Relaxed point defects in Ga5SnSb3Te (P1)

Each is one defect in a periodic cell, named by the atoms that it adds and removes. Nearby atoms may have rearranged, and its site needn't be the most stable one. Unless it was free, the lattice is the bulk crystal's, which may come from another functional.

One Te vacancy (Ga25Sb15Sn5Te4, charge +2), relaxed in r2SCAN+rVV10:
49
Lattice="-6.1376 6.8455 -6.8577 -6.127 6.8816 6.8468 9.2044 6.8621 0.0009" pbc="T T T"
Sb 1.49 11.693 -6.257
Ga -3.159 9.575 -5.496
Sn -4.631 7.526 -4.879
Ga -3.139 5.497 -4.24
Ga -0.057 12.402 -4.25
Sb -7.707 10.349 -3.508
Sb 4.589 10.271 -3.519
Sb -1.581 10.359 -3.505
Ga -0.286 8.116 -3.189
Ga -6.214 8.258 -2.949
Ga -3.151 15.06 -2.891
Sb 1.397 13.134 -2.157
Sb -1.656 6.16 -2.127
Sb -4.691 13.058 -2.118
Ga 3.273 11.427 -1.591
Ga -0.006 4.197 -1.511
Ga -3.123 11.045 -1.474
Ga -9.231 11.07 -1.488
Te -1.58 2.099 -0.771
Te -4.692 8.954 -0.783
Te -7.721 15.817 -0.779
Te -1.601 15.829 -0.781
Ga -3.099 6.894 -0.034
Ga -6.163 13.719 -0.02
Ga -0.005 13.764 -0.005
Ga 3.271 6.539 0.097
Sb 1.445 4.758 0.621
Sb -7.722 11.677 0.587
Sb -1.592 11.728 0.565
Sb 4.556 11.699 0.647
Ga 6.082 9.657 1.334
Ga -3.161 16.539 1.328
Ga -6.232 9.648 1.354
Ga -0.298 9.749 1.642
Sn -4.571 14.445 1.944
Sn -1.558 7.532 1.962
Sn 4.597 7.633 2.013
Sn 1.497 14.468 1.985
Ga -3.131 12.391 2.632
Ga 2.994 12.462 2.644
Ga -0.042 5.547 2.669
Sb -4.609 10.326 3.33
Sb 1.561 10.353 3.376
Ga -3.127 8.229 3.946
Ga -0.048 15.076 3.988
Sb -4.679 6.214 4.706
Sb -1.595 13.04 4.692
Ga 0.004 11.065 5.388
Ga -6.116 6.89 6.808

One Te vacancy (Ga25Sb15Sn5Te4, charge -2), loosely relaxed in r2SCAN+rVV10:
49
Lattice="-6.1376 6.8455 -6.8577 -6.127 6.8816 6.8468 9.2044 6.8621 0.0009" pbc="T T T"
Sb 1.509 11.709 -6.287
Ga -3.006 9.582 -5.379
Sn -4.602 7.569 -4.833
Ga -0.223 12.425 -4.321
Ga -3.239 5.458 -4.071
Sb -7.744 10.342 -3.548
Sb -1.269 10.116 -3.362
Sb 4.327 10.312 -3.213
Ga -3.22 15.086 -2.963
Ga -6.239 8.24 -2.897
Ga 0.52 7.98 -2.355
Sb 1.354 13.085 -2.214
Sb -1.514 6.159 -2.108
Sb -4.71 13.015 -2.1
Ga -9.229 11.094 -1.492
Ga -2.991 11.064 -1.541
Ga 0.004 4.114 -1.363
Ga 2.425 10.813 -1.077
Te -1.642 2.043 -0.764
Te -4.638 8.975 -0.776
Te -7.651 15.806 -0.772
Te -1.671 15.874 -0.803
Ga 2.385 7.243 -0.384
Ga -0.067 13.785 -0.103
Ga -3.002 6.849 0.003
Ga -6.16 13.661 0.077
Sb 4.467 11.741 0.549
Sb -1.474 11.628 0.553
Sb 1.599 4.806 0.655
Ga 0.525 9.744 0.709
Sb -7.8 11.637 0.68
Ga -6.225 9.617 1.388
Ga 5.882 9.628 1.366
Ga -3.186 16.539 1.428
Sn 4.265 7.549 1.712
Sn -1.235 7.799 1.76
Sn -4.573 14.408 2.045
Sn 1.445 14.435 1.966
Ga -0.065 5.574 2.59
Ga -3 12.386 2.608
Ga 3.033 12.454 2.664
Sb 1.485 10.368 3.233
Sb -4.585 10.364 3.364
Ga -2.94 8.324 3.786
Ga -0.201 15.087 3.923
Sb -4.568 6.325 4.654
Sb -1.708 13.085 4.824
Ga 0 11.12 5.323
Ga -6.064 6.922 6.803

One Te vacancy (Ga25Sb15Sn5Te4, charge -1, atomic moments summing to 0.6 μB), loosely relaxed in r2SCAN+rVV10:
49
Lattice="-6.1376 6.8455 -6.8577 -6.127 6.8816 6.8468 9.2044 6.8621 0.0009" pbc="T T T"
Sb 1.498 11.711 -6.29
Ga -3.01 9.585 -5.388
Sn -4.61 7.582 -4.847
Ga -0.222 12.414 -4.32
Ga -3.231 5.482 -4.098
Sb -7.744 10.33 -3.532
Sb -1.277 10.117 -3.378
Sb 4.343 10.337 -3.226
Ga -3.228 15.098 -2.955
Ga -6.24 8.228 -2.9
Ga 0.502 8.008 -2.373
Sb 1.338 13.086 -2.217
Sb -1.51 6.174 -2.109
Sb -4.701 13.02 -2.096
Ga -9.246 11.072 -1.489
Ga -2.993 11.055 -1.546
Ga 0.009 4.128 -1.377
Ga 2.489 10.855 -1.089
Te -1.638 2.066 -0.758
Te -4.646 8.964 -0.78
Te -7.662 15.807 -0.781
Te -1.682 15.856 -0.798
Ga 2.444 7.207 -0.356
Ga -0.075 13.776 -0.092
Ga -3.019 6.857 -0.02
Ga -6.17 13.66 0.069
Sb -1.465 11.595 0.543
Sb 4.491 11.737 0.592
Sb 1.577 4.808 0.662
Ga 0.536 9.719 0.706
Sb -7.801 11.629 0.672
Ga -6.216 9.617 1.386
Ga 5.902 9.619 1.38
Ga -3.194 16.541 1.43
Sn 4.28 7.559 1.738
Sn -1.247 7.774 1.774
Sn -4.568 14.392 2.031
Sn 1.437 14.438 1.964
Ga -0.068 5.557 2.62
Ga -2.995 12.377 2.597
Ga 3.021 12.464 2.677
Sb 1.466 10.369 3.23
Sb -4.584 10.352 3.361
Ga -2.956 8.306 3.798
Ga -0.173 15.133 3.928
Sb -4.58 6.312 4.669
Sb -1.697 13.118 4.79
Ga -0.023 11.123 5.333
Ga -6.08 6.924 6.803

One Te vacancy (Ga25Sb15Sn5Te4, charge -3, atomic moments summing to 0.6 μB), loosely relaxed in r2SCAN+rVV10:
49
Lattice="-6.1376 6.8455 -6.8577 -6.127 6.8816 6.8468 9.2044 6.8621 0.0009" pbc="T T T"
Sb 1.49 11.712 -6.24
Ga -3.037 9.622 -5.376
Sn -4.599 7.581 -4.842
Ga -0.224 12.457 -4.27
Ga -3.163 5.509 -4.107
Sb -7.757 10.325 -3.554
Sb -1.3 10.147 -3.368
Sb 4.409 10.366 -3.275
Ga -3.217 15.119 -2.963
Ga -6.251 8.227 -2.908
Ga 0.619 8.166 -2.358
Sb 1.391 13.057 -2.194
Sb -1.458 6.258 -2.125
Sb -4.679 13.016 -2.109
Ga -9.23 11.081 -1.492
Ga -2.977 11.059 -1.493
Ga 0.003 4.169 -1.384
Ga 2.346 10.626 -1.251
Te -1.642 2.076 -0.77
Te -4.646 8.962 -0.778
Te -7.679 15.818 -0.767
Te -1.637 15.84 -0.806
Ga 2.298 7.361 -0.278
Ga -0.046 13.718 -0.085
Ga -3.023 6.801 -0.004
Ga -6.121 13.703 0.053
Sb 4.401 11.698 0.459
Sb 1.585 4.846 0.65
Sb -1.408 11.523 0.592
Sb -7.752 11.668 0.644
Ga 0.603 9.511 0.731
Ga 5.864 9.655 1.345
Ga -6.227 9.62 1.385
Ga -3.14 16.538 1.41
Sn 4.282 7.567 1.725
Sn -1.311 7.741 1.814
Sn -4.547 14.415 2.042
Sn 1.453 14.426 1.971
Ga -0.075 5.55 2.61
Ga -2.97 12.387 2.606
Ga 3.017 12.408 2.625
Sb 1.431 10.364 3.265
Sb -4.584 10.37 3.365
Ga -3.006 8.278 3.816
Ga -0.201 15.091 3.92
Sb -4.626 6.279 4.663
Sb -1.757 13.139 4.87
Ga -0.023 11.168 5.357
Ga -6.094 6.921 6.816

One Sb vacancy (Ga25Sb14Sn5Te5, charge +3), relaxed in r2SCAN+rVV10:
49
Lattice="-6.1376 6.8455 -6.8577 -6.127 6.8816 6.8468 9.2044 6.8621 0.0009" pbc="T T T"
Ga -3.18 9.657 -5.49
Sn -4.595 7.565 -4.761
Ga -3.064 5.547 -4.232
Ga -0.309 12.537 -3.877
Sb -7.7 10.344 -3.485
Sb -1.568 10.292 -3.485
Sb 4.657 10.352 -3.451
Ga -0.078 8.215 -2.85
Ga -6.242 8.257 -2.881
Ga -3.119 15.01 -2.902
Sb -4.67 13.019 -2.167
Sb -1.649 6.231 -2.113
Sb 1.523 13.036 -2.101
Ga -0.014 4.271 -1.514
Ga -3.095 11.041 -1.452
Ga 3.062 10.999 -1.455
Ga -9.195 11.085 -1.451
Te -1.597 2.163 -0.795
Te 1.473 8.931 -0.763
Te -4.673 8.952 -0.773
Te -7.758 15.789 -0.77
Te -1.558 15.805 -0.804
Ga -6.119 13.706 -0.1
Ga 3.004 6.824 0.021
Ga -3.107 6.872 -0.013
Ga -0.001 13.694 -0.03
Sb 1.442 4.81 0.609
Sb -7.689 11.699 0.595
Sb -1.576 11.679 0.604
Sb 4.555 11.683 0.592
Ga -0.116 9.612 1.336
Ga -6.2 9.661 1.345
Ga 6.082 9.698 1.369
Ga -2.868 16.087 1.521
Sn 4.583 7.658 1.902
Sn 1.534 14.458 1.933
Sn -1.574 7.557 1.97
Sn -4.729 14.37 1.986
Ga -0.072 5.556 2.64
Ga -3.107 12.392 2.628
Ga 2.98 12.419 2.575
Sb -4.618 10.341 3.347
Sb 1.573 10.292 3.301
Ga -3.17 8.212 3.919
Ga -0.002 15.089 3.918
Sb -4.707 6.151 4.66
Sb -1.654 13.171 4.735
Ga -0.345 10.956 4.914
Ga -5.821 7.294 6.708

One Sb vacancy (Ga25Sb14Sn5Te5, charge -3), relaxed in r2SCAN+rVV10:
49
Lattice="-6.1376 6.8455 -6.8577 -6.127 6.8816 6.8468 9.2044 6.8621 0.0009" pbc="T T T"
Ga 1.571 11.811 -6.134
Ga -3.188 9.533 -5.597
Sn -4.717 7.491 -5.023
Ga -0.105 12.349 -4.433
Ga -3.216 5.479 -4.267
Sb 4.472 10.248 -3.616
Sb -7.729 10.317 -3.572
Sb -1.614 10.311 -3.569
Ga -6.27 8.165 -3.023
Ga -0.095 8.222 -2.992
Ga -3.265 15.195 -3.032
Sb 1.346 13.022 -2.255
Sb -1.667 6.197 -2.205
Sb -4.711 13.071 -2.165
Ga 2.992 11.055 -1.586
Ga -0.027 4.225 -1.528
Ga -9.271 11.048 -1.53
Ga -3.099 11.072 -1.512
Te -1.628 2.125 -0.865
Te -1.634 15.787 -0.851
Te -4.719 8.935 -0.845
Te 1.419 8.954 -0.805
Te -7.635 15.838 -0.786
Ga 3.112 6.864 -0.19
Ga -3.095 6.852 -0.052
Ga -0.016 13.706 -0.075
Ga -6.183 13.691 -0.021
Sb 4.497 11.666 0.524
Sb 1.504 4.826 0.551
Sb -7.746 11.633 0.567
Sb -1.606 11.672 0.608
Ga -3.339 16.611 1.163
Ga 5.99 9.602 1.288
Ga -6.236 9.606 1.358
Ga -0.022 9.694 1.449
Sn -1.553 7.607 1.941
Sn 4.483 7.556 1.935
Sn -4.564 14.406 1.943
Sn 1.49 14.406 1.963
Ga -0.062 5.548 2.583
Ga 2.93 12.298 2.591
Ga -3.002 12.458 2.777
Sb -4.572 10.339 3.328
Sb 1.31 10.475 3.622
Ga -0.197 15.001 3.899
Ga -3.077 8.222 3.989
Sb -4.702 6.217 4.629
Sb -1.344 12.806 4.848
Ga 2.911 13.654 6.677

One Sb vacancy (Ga25Sb14Sn5Te5, charge +1), relaxed in r2SCAN+rVV10:
49
Lattice="-6.1376 6.8455 -6.8577 -6.127 6.8816 6.8468 9.2044 6.8621 0.0009" pbc="T T T"
Sb 1.533 11.66 -6.158
Ga -3.069 9.642 -5.469
Sn -4.529 7.5 -4.977
Ga -3.12 5.468 -4.163
Ga 0.391 12.251 -3.768
Sb -7.89 10.456 -3.624
Sb -1.432 10.283 -3.438
Sb 4.504 10.348 -3.447
Ga -6.048 8.647 -3.197
Ga -3.12 15.016 -2.976
Ga -0.021 8.131 -2.801
Sb -1.621 6.157 -2.099
Sb -4.713 13.047 -2.149
Ga 2.447 11.351 -1.938
Ga 0.012 4.194 -1.48
Ga -3.087 11.068 -1.541
Ga -9.249 11.095 -1.449
Te -1.593 2.107 -0.764
Te -4.712 8.968 -0.836
Te -7.705 15.803 -0.793
Te -1.613 15.812 -0.82
Te 1.57 8.924 -0.724
Ga -3.187 6.766 -0.038
Ga -6.119 13.725 -0.005
Ga 3.244 6.766 0.11
Sb 4.235 11.694 0.312
Ga -0.212 13.822 0.286
Sb 1.527 4.8 0.614
Sb -1.589 11.622 0.575
Sb -7.727 11.703 0.61
Ga 5.824 9.677 1.218
Ga -0.069 9.585 1.337
Ga -6.21 9.691 1.341
Ga -3.103 16.478 1.36
Sn -1.613 7.563 1.914
Sn -4.606 14.44 2.005
Sn 1.577 14.485 2.045
Sn 4.849 7.406 2.168
Ga -0.059 5.575 2.598
Ga 2.986 12.348 2.56
Ga -3.095 12.42 2.648
Sb -4.583 10.332 3.338
Sb 1.519 10.291 3.361
Ga -3.136 8.203 3.929
Ga -0.114 15.127 3.981
Sb -4.721 6.189 4.653
Sb -1.563 13.039 4.742
Ga 0.04 11.066 5.427
Ga 3.056 13.731 6.78

One Sb vacancy (Ga25Sb14Sn5Te5, charge -1), relaxed in r2SCAN+rVV10:
49
Lattice="-6.1376 6.8455 -6.8577 -6.127 6.8816 6.8468 9.2044 6.8621 0.0009" pbc="T T T"
Ga -3.235 9.483 -5.652
Sn -4.798 7.43 -5.076
Ga -3.26 5.454 -4.284
Ga -0.345 12.482 -3.979
Sb 4.315 10.276 -3.749
Sb -1.639 10.219 -3.565
Sb -7.711 10.317 -3.53
Ga -6.223 8.191 -3.017
Ga -0.057 8.178 -2.927
Ga -3.109 15.074 -2.904
Sb -1.695 6.193 -2.221
Sb 1.451 13.032 -2.146
Sb -4.684 13.051 -2.109
Ga 3.037 10.989 -1.551
Ga -0.02 4.269 -1.539
Ga -9.257 11.044 -1.501
Ga -3.081 11.047 -1.47
Te -1.667 2.204 -0.922
Te -4.682 8.927 -0.816
Te -1.623 15.804 -0.757
Te 1.44 8.927 -0.717
Te -7.577 15.836 -0.749
Ga 3.081 6.808 -0.129
Ga -3.05 6.863 -0.045
Ga 0.013 13.728 -0.005
Ga -6.159 13.668 0.056
Sb 4.537 11.689 0.529
Sb 1.481 4.807 0.579
Sb -7.739 11.62 0.593
Sb -1.545 11.676 0.622
Ga -3.672 16.724 0.993
Ga 6.072 9.678 1.279
Ga -6.196 9.629 1.375
Ga -0.078 9.671 1.547
Sn 4.536 7.646 1.864
Sn -1.563 7.562 2.012
Sn -4.527 14.412 2
Sn 1.531 14.432 2.019
Ga -0.036 5.538 2.639
Ga 3.055 12.384 2.616
Ga -2.924 12.435 2.78
Sb -4.537 10.365 3.351
Sb 1.579 10.419 3.592
Ga -0.244 15.101 3.849
Ga -3.065 8.253 4.046
Sb -4.676 6.241 4.73
Sb -1.294 12.891 4.906
Ga 1.269 11.61 6.127
Ga 2.703 13.623 6.667

One Sb vacancy (Ga25Sb14Sn5Te5, charge -2, atomic moments summing to 0.6 μB), relaxed in r2SCAN+rVV10:
49
Lattice="-6.1376 6.8455 -6.8577 -6.127 6.8816 6.8468 9.2044 6.8621 0.0009" pbc="T T T"
Ga 1.594 11.805 -6.132
Ga -3.173 9.541 -5.609
Sn -4.716 7.503 -5.025
Ga -0.096 12.362 -4.4
Ga -3.22 5.49 -4.278
Sb -7.722 10.319 -3.568
Sb -1.599 10.305 -3.577
Sb 4.467 10.258 -3.624
Ga -6.253 8.182 -3.01
Ga -0.096 8.214 -2.978
Ga -3.264 15.166 -3.001
Sb -1.675 6.19 -2.212
Sb 1.376 13.025 -2.246
Sb -4.71 13.057 -2.161
Ga 2.998 11.044 -1.567
Ga -0.034 4.222 -1.536
Ga -9.275 11.041 -1.527
Ga -3.096 11.063 -1.519
Te -1.642 2.124 -0.871
Te -4.713 8.94 -0.839
Te 1.424 8.944 -0.8
Te -7.619 15.847 -0.807
Te -1.634 15.778 -0.846
Ga 3.089 6.848 -0.174
Ga -3.102 6.851 -0.055
Ga -0.023 13.7 -0.077
Ga -6.195 13.702 -0.016
Sb 1.497 4.81 0.543
Sb 4.495 11.67 0.536
Sb -7.749 11.638 0.559
Sb -1.61 11.673 0.597
Ga -3.353 16.589 1.172
Ga 5.994 9.618 1.296
Ga -6.236 9.62 1.358
Ga -0.058 9.681 1.44
Sn -1.566 7.589 1.94
Sn 4.499 7.557 1.918
Sn -4.568 14.39 1.946
Sn 1.477 14.424 1.953
Ga -0.061 5.549 2.585
Ga 2.934 12.342 2.596
Ga -3.007 12.451 2.773
Sb -4.571 10.331 3.326
Sb 1.349 10.453 3.57
Ga -0.216 15.021 3.893
Ga -3.084 8.221 3.996
Sb -4.703 6.214 4.644
Sb -1.341 12.819 4.835
Ga 2.907 13.685 6.686

One Sn vacancy (Ga25Sb15Sn4Te5, charge +4), relaxed in r2SCAN+rVV10:
49
Lattice="-6.1376 6.8455 -6.8577 -6.127 6.8816 6.8468 9.2044 6.8621 0.0009" pbc="T T T"
Sb 1.444 11.612 -6.187
Ga -2.815 10.127 -5.661
Ga -0.124 12.425 -4.214
Ga -2.779 5.074 -4.041
Sb -7.704 10.395 -3.56
Sb 4.519 10.268 -3.473
Sb -1.536 10.289 -3.411
Ga 0.005 8.201 -2.925
Ga -3.159 15.082 -2.901
Ga -6.587 8.344 -2.448
Sb -1.601 6.265 -2.062
Sb 1.403 12.947 -2.118
Sb -4.698 13.082 -2.128
Ga -0.003 4.204 -1.562
Ga -9.254 11.026 -1.479
Ga -3.113 11.119 -1.465
Ga 3.077 11.038 -1.407
Te -1.624 2.148 -0.776
Te -4.628 8.944 -0.769
Te 1.459 8.975 -0.759
Te -1.586 15.796 -0.801
Ga 3.054 6.908 -0.053
Ga -3.106 6.824 0.039
Ga -6.101 13.746 0.003
Ga -0.02 13.714 0.01
Sb -7.678 11.689 0.526
Sb 1.401 4.899 0.554
Sb -1.576 11.664 0.595
Sb 4.557 11.658 0.653
Ga -3.107 16.485 1.301
Ga -6.228 9.622 1.361
Ga 6.01 9.589 1.382
Ga -0.082 9.654 1.372
Sn -1.543 7.595 1.962
Sn 4.518 7.571 1.983
Sn -4.569 14.446 1.963
Sn 1.522 14.431 1.972
Ga -3.075 12.436 2.609
Ga 2.986 12.405 2.641
Ga -0.036 5.608 2.664
Sb -4.595 10.385 3.291
Sb 1.521 10.335 3.357
Ga -3.128 8.312 3.886
Ga -0.068 15.056 3.92
Sb -4.593 6.246 4.658
Sb -1.625 13.078 4.712
Ga -0.006 11.112 5.345
Te -1.572 8.956 6.037
Ga 2.714 13.583 6.343

One Sn vacancy (Ga25Sb15Sn4Te5, charge -4), relaxed in r2SCAN+rVV10:
49
Lattice="-6.1376 6.8455 -6.8577 -6.127 6.8816 6.8468 9.2044 6.8621 0.0009" pbc="T T T"
Sb 1.585 11.797 -6.262
Ga -5.653 7.073 -6.213
Ga -3.723 8.88 -5.288
Ga -3.584 6.116 -4.457
Ga -0.081 12.296 -4.239
Ga -5.745 7.982 -3.56
Sb -1.708 10.24 -3.64
Sb -7.585 10.167 -3.521
Sb 4.606 10.48 -3.518
Ga -0.148 8.237 -2.912
Ga -3.115 15.07 -2.918
Sb -1.761 6.222 -2.276
Sb 1.532 13.127 -2.264
Sb -4.689 13.038 -2.163
Ga -0.1 4.282 -1.474
Ga -3.053 11.034 -1.508
Ga -9.117 11.079 -1.539
Ga 3.026 11.099 -1.484
Te -1.552 2.073 -0.764
Te 1.474 8.926 -0.768
Te -4.703 8.976 -0.847
Te -1.577 15.836 -0.751
Te -7.78 15.823 -0.708
Ga -3.076 6.925 -0.078
Ga -6.176 13.711 -0.058
Ga 0.101 13.739 -0.095
Ga 3.022 6.75 0.027
Sb 1.501 4.628 0.629
Sb -1.547 11.723 0.578
Sb 4.548 11.732 0.63
Sb -7.802 11.733 0.672
Ga -6.21 9.7 1.342
Ga 6.076 9.675 1.339
Ga -0.093 9.64 1.375
Ga -3.202 16.551 1.419
Sn -1.576 7.559 1.977
Sn 4.616 7.562 1.959
Sn -4.655 14.443 1.966
Sn 1.527 14.474 1.994
Ga -0.081 5.491 2.586
Ga -3.111 12.434 2.64
Ga 3.062 12.474 2.748
Sb -4.616 10.349 3.38
Sb 1.535 10.358 3.369
Ga -3.133 8.199 3.991
Ga -0.08 15.205 3.953
Sb -1.589 13.099 4.736
Sb -4.689 6.234 4.923
Ga 0.014 11.074 5.444

One Sn vacancy (Ga25Sb15Sn4Te5, charge +2), relaxed in r2SCAN+rVV10:
49
Lattice="-6.1376 6.8455 -6.8577 -6.127 6.8816 6.8468 9.2044 6.8621 0.0009" pbc="T T T"
Ga -6.068 7.064 -6.233
Sb 1.53 11.721 -6.177
Ga -2.87 10.058 -5.676
Ga -0.148 12.334 -4.238
Ga -2.804 5.077 -4.055
Ga -6.325 8.027 -3.56
Sb -7.722 10.326 -3.587
Sb -1.597 10.248 -3.423
Sb 4.509 10.279 -3.388
Ga -0.031 8.169 -2.932
Ga -3.137 15.069 -2.898
Sb -4.722 13.057 -2.188
Sb 1.413 13.066 -2.23
Sb -1.625 6.23 -2.05
Ga -0.029 4.142 -1.601
Ga -3.205 11.024 -1.469
Ga -9.257 11.069 -1.512
Ga 2.986 11.138 -1.375
Te -4.772 8.848 -1.085
Te 1.436 8.98 -0.764
Te -1.591 15.82 -0.755
Te -1.556 2.086 -0.716
Ga -3.201 6.915 -0.007
Ga 3.066 6.915 -0.026
Ga -6.104 13.719 -0.023
Ga 0.018 13.738 -0.044
Sb 1.391 4.888 0.511
Sb -7.663 11.64 0.522
Sb -1.583 11.678 0.538
Sb 4.478 11.747 0.72
Ga -6.176 9.548 1.237
Ga 5.988 9.689 1.309
Ga -0.113 9.659 1.383
Ga -3.158 16.524 1.364
Sn -1.617 7.6 1.956
Sn 4.579 7.589 1.982
Sn -4.575 14.425 1.956
Sn 1.528 14.419 1.983
Ga -0.124 5.568 2.602
Ga -3.06 12.418 2.607
Ga 3.013 12.472 2.852
Sb -4.574 10.332 3.241
Sb 1.531 10.334 3.364
Ga -3.196 8.192 3.957
Ga -0.021 15.08 3.974
Sb -1.603 13.085 4.719
Sb -4.723 6.324 5.053
Ga 0.076 11.168 5.383
Te -1.533 8.972 6.029

One Sn vacancy (Ga25Sb15Sn4Te5, charge -2), relaxed in r2SCAN+rVV10:
49
Lattice="-6.1376 6.8455 -6.8577 -6.127 6.8816 6.8468 9.2044 6.8621 0.0009" pbc="T T T"
Sb 1.689 11.885 -6.293
Ga -3.286 9.537 -5.633
Ga -4.447 7.577 -4.744
Ga -3.258 5.493 -4.378
Ga -0.068 12.324 -4.367
Sb -7.749 10.283 -3.598
Sb -1.647 10.292 -3.624
Sb 4.526 10.282 -3.505
Ga -6.237 8.144 -3.127
Ga -0.158 8.193 -2.983
Ga -3.153 15.072 -2.958
Sb -1.733 6.168 -2.254
Sb -4.731 13.046 -2.201
Sb 1.373 13.042 -2.22
Ga -0.136 4.166 -1.567
Ga -3.127 11.041 -1.561
Ga -9.294 11.116 -1.61
Ga 3.001 11.098 -1.488
Te -4.726 8.916 -0.896
Te -1.53 2.024 -0.754
Te 1.407 8.946 -0.823
Te -1.623 15.806 -0.786
Ga -3.118 6.832 -0.097
Ga 3.039 6.845 -0.072
Ga -6.189 13.698 -0.066
Ga -0.007 13.713 -0.057
Sb 1.419 4.812 0.502
Sb -7.756 11.632 0.504
Sb -1.619 11.667 0.544
Sb 4.48 11.705 0.636
Ga 6.026 9.64 1.215
Ga -6.249 9.617 1.308
Ga -3.282 16.538 1.333
Ga -0.123 9.635 1.365
Sn -1.612 7.555 1.922
Sn 4.575 7.567 1.927
Sn -4.653 14.407 1.931
Sn 1.497 14.411 1.975
Ga -0.105 5.517 2.564
Ga -3.135 12.393 2.611
Ga 3.069 12.471 2.796
Sb -4.629 10.304 3.309
Sb 1.505 10.361 3.354
Ga -3.229 8.1 3.912
Ga -0.03 15.129 3.984
Sb -1.587 13.057 4.687
Sb -4.817 6.302 5.042
Ga 0.077 11.128 5.47
Te -1.583 8.981 6.001

One Sn vacancy (Ga25Sb15Sn4Te5, charge +1, atomic moments summing to 0.6 μB), relaxed in r2SCAN+rVV10:
49
Lattice="-6.1376 6.8455 -6.8577 -6.127 6.8816 6.8468 9.2044 6.8621 0.0009" pbc="T T T"
Ga -5.892 7.072 -6.309
Sb 1.55 11.777 -6.214
Ga -2.92 10.032 -5.652
Ga -0.105 12.369 -4.243
Ga -2.867 5.111 -4.069
Sb -7.669 10.202 -3.562
Ga -5.993 8.01 -3.518
Sb -1.589 10.288 -3.423
Sb 4.473 10.275 -3.429
Ga -0.054 8.183 -2.939
Ga -3.153 15.066 -2.901
Sb -4.725 13.046 -2.176
Sb 1.459 13.133 -2.247
Sb -1.661 6.249 -2.062
Ga -0.087 4.149 -1.566
Ga -9.235 11.042 -1.567
Ga -3.175 11.046 -1.43
Ga 2.962 11.146 -1.41
Te -4.753 8.914 -0.934
Te 1.423 8.978 -0.774
Te -1.6 15.814 -0.766
Te -1.571 2.058 -0.736
Ga 0.035 13.737 -0.068
Ga -3.2 6.915 0.02
Ga 3.041 6.903 -0.018
Ga -6.119 13.714 -0.021
Sb 1.352 4.886 0.543
Sb -7.703 11.654 0.523
Sb -1.567 11.697 0.567
Sb 4.484 11.716 0.678
Ga -6.194 9.589 1.305
Ga 6.012 9.672 1.319
Ga -3.199 16.537 1.321
Ga -0.124 9.645 1.381
Sn -1.602 7.579 1.972
Sn 4.565 7.589 1.979
Sn -4.592 14.433 1.954
Sn 1.511 14.429 1.98
Ga -3.082 12.425 2.62
Ga -0.169 5.515 2.652
Ga 2.999 12.448 2.779
Sb -4.599 10.352 3.298
Sb 1.508 10.33 3.365
Ga -3.216 8.185 3.935
Ga -0.045 15.09 3.968
Sb -1.62 13.088 4.726
Sb -4.727 6.255 4.939
Ga 0.059 11.163 5.403
Te -1.569 8.961 6.039

One Sn vacancy (Ga25Sb15Sn4Te5, charge -1, atomic moments summing to 0.6 μB), relaxed in r2SCAN+rVV10:
49
Lattice="-6.1376 6.8455 -6.8577 -6.127 6.8816 6.8468 9.2044 6.8621 0.0009" pbc="T T T"
Sb 1.745 11.883 -6.315
Ga -3.305 9.536 -5.622
Ga -4.462 7.569 -4.716
Ga -3.262 5.491 -4.356
Ga -0.043 12.378 -4.363
Sb -1.624 10.316 -3.653
Sb -7.75 10.289 -3.6
Sb 4.537 10.269 -3.497
Ga -6.242 8.166 -3.092
Ga -0.162 8.21 -2.986
Ga -3.157 15.064 -2.961
Sb -1.73 6.187 -2.253
Sb -4.724 13.045 -2.198
Sb 1.394 13.039 -2.211
Ga -0.15 4.18 -1.555
Ga -9.285 11.077 -1.576
Ga -3.106 11.055 -1.567
Ga 2.987 11.069 -1.486
Te -4.711 8.939 -0.895
Te -1.518 2.022 -0.761
Te 1.388 8.927 -0.817
Te -1.616 15.782 -0.798
Ga -3.136 6.847 -0.099
Ga 3.027 6.84 -0.069
Ga -6.189 13.702 -0.061
Ga -0.018 13.695 -0.055
Sb 1.409 4.812 0.506
Sb -7.753 11.64 0.521
Sb -1.62 11.66 0.549
Sb 4.489 11.7 0.607
Ga 6.027 9.644 1.21
Ga -6.244 9.623 1.311
Ga -3.244 16.532 1.329
Ga -0.152 9.618 1.375
Sn -1.642 7.536 1.937
Sn 4.573 7.579 1.911
Sn -4.651 14.418 1.928
Sn 1.496 14.417 1.961
Ga -0.11 5.523 2.577
Ga -3.133 12.406 2.615
Ga 3.038 12.448 2.732
Sb -4.638 10.325 3.314
Sb 1.502 10.343 3.333
Ga -3.251 8.134 3.953
Ga -0.028 15.123 3.991
Sb -1.585 13.059 4.687
Sb -4.832 6.228 4.974
Ga 0.092 11.135 5.454
Te -1.576 8.992 6.019

One Sn vacancy (Ga25Sb15Sn4Te5, charge -3, atomic moments summing to 0.5 μB), loosely relaxed in r2SCAN+rVV10:
49
Lattice="-6.1376 6.8455 -6.8577 -6.127 6.8816 6.8468 9.2044 6.8621 0.0009" pbc="T T T"
Sb 1.711 11.919 -6.275
Ga -3.396 9.391 -5.586
Ga -4.766 7.329 -5.256
Ga -3.276 5.583 -4.375
Ga -0.075 12.315 -4.346
Sb -7.727 10.261 -3.581
Sb -1.674 10.281 -3.639
Sb 4.539 10.304 -3.519
Ga -6.176 8.07 -3.301
Ga -0.156 8.219 -2.98
Ga -3.143 15.077 -2.949
Sb -1.734 6.213 -2.251
Sb -4.715 13.04 -2.197
Sb 1.384 13.049 -2.221
Ga -9.25 11.126 -1.584
Ga -0.163 4.202 -1.546
Ga -3.099 11.035 -1.541
Ga 3.012 11.102 -1.5
Te -4.718 8.931 -0.91
Te -1.565 2.059 -0.755
Te 1.427 8.946 -0.812
Te -1.606 15.819 -0.777
Ga -3.121 6.878 -0.092
Ga -6.177 13.697 -0.066
Ga 3.042 6.828 -0.048
Ga 0.027 13.721 -0.047
Sb 1.427 4.784 0.515
Sb -7.73 11.625 0.541
Sb -1.598 11.686 0.567
Sb 4.476 11.736 0.635
Ga 6.012 9.677 1.242
Ga -6.213 9.611 1.309
Ga -3.269 16.558 1.344
Ga -0.103 9.642 1.377
Sn -1.613 7.57 1.941
Sn 4.585 7.574 1.936
Sn -4.642 14.421 1.938
Sn 1.511 14.423 2.005
Ga -0.112 5.517 2.559
Ga -3.133 12.395 2.633
Ga 3.101 12.494 2.828
Sb -4.631 10.302 3.346
Sb 1.526 10.38 3.371
Ga -3.22 8.1 3.948
Ga -0.048 15.149 3.993
Sb -1.572 13.052 4.708
Sb -4.802 6.308 5.122
Ga 0.088 11.103 5.504
Te -1.59 8.966 6.025
